Relaxed point defects in RbAg3Al2 (Cmcm)

Each is one defect in a periodic cell, named by the atoms that it adds and removes. Nearby atoms may have rearranged, and its site needn't be the most stable one. Unless it was free, the lattice is the bulk crystal's, which may come from another functional.

One interstitial Cl atom (Ag36Al24ClRb12), relaxed in r2SCAN with the lattice free:
73
Lattice="0 0 10.9781 -5.8552 13.1254 -5.4891 -23.4209 26.2508 -0.0001" pbc="T T T"
Ag -9.214 15.412 -4.156
Rb -11.728 18.796 -4.156
Ag -20.066 28.513 -4.156
Al -14.029 21.834 -2.784
Al -19.888 26.2 -2.779
Al -27.041 34.968 -2.774
Ag -3.356 6.386 -1.415
Rb -5.873 11.761 -1.398
Ag -8.413 15.139 -1.409
Rb -11.728 16.157 -1.398
Ag -14.246 19.511 -1.408
Ag -17.584 25.76 -1.416
Ag -20.899 28.264 -1.414
Ag -23.439 30.102 -1.42
Al -2.32 4.328 -0.046
Al -9.425 13.075 -0.043
Al -15.266 17.435 -0.039
Al -13.982 21.843 -0.049
Al -19.888 26.219 -0.044
Al -26.994 34.96 -0.039
Ag -5.873 9.236 1.333
Ag -8.385 11.03 1.333
Ag -11.728 13.622 1.333
Ag -9.246 15.388 1.333
Rb -11.728 18.822 1.333
Ag -14.951 19.756 1.333
Cl -17.584 20.629 1.333
Rb -17.584 23.528 1.333
Ag -20.92 24.159 1.333
Rb -23.439 27.544 1.333
Ag -20.098 28.537 1.333
Ag -23.439 31.023 1.333
Ag -26.017 32.885 1.333
Al -2.32 4.328 2.713
Al -9.425 13.075 2.71
Al -15.266 17.435 2.706
Al -13.982 21.843 2.715
Al -19.888 26.219 2.711
Al -26.994 34.96 2.705
Ag -3.356 6.386 4.082
Ag -5.873 8.214 4.064
Ag -9.197 10.762 4.079
Rb -5.873 11.761 4.064
Ag -8.413 15.139 4.075
Rb -11.728 16.157 4.065
Ag -14.246 19.511 4.074
Ag -20.115 23.887 4.077
Ag -17.584 25.76 4.083
Ag -20.899 28.264 4.08
Ag -23.439 30.102 4.087
Rb -17.584 20.532 4.323
Al -2.336 4.309 5.45
Al -9.424 13.094 5.445
Al -15.282 17.453 5.443
Al -19.888 26.2 5.446
Al -27.041 34.968 5.44
Al -14.029 21.834 5.45
Ag -5.873 9.28 6.822
Ag -8.393 11.033 6.822
Ag -11.728 13.713 6.822
Ag -15.005 19.759 6.822
Rb -17.584 23.271 6.822
Ag -20.927 24.155 6.822
Rb -23.439 27.56 6.822
Ag -23.439 30.964 6.822
Ag -26.072 32.882 6.822
Al -2.336 4.309 8.195
Al -9.424 13.094 8.2
Al -15.282 17.453 8.202
Rb -17.584 20.532 9.321
Ag -5.873 8.214 9.581
Ag -9.197 10.762 9.566
Ag -20.115 23.887 9.568
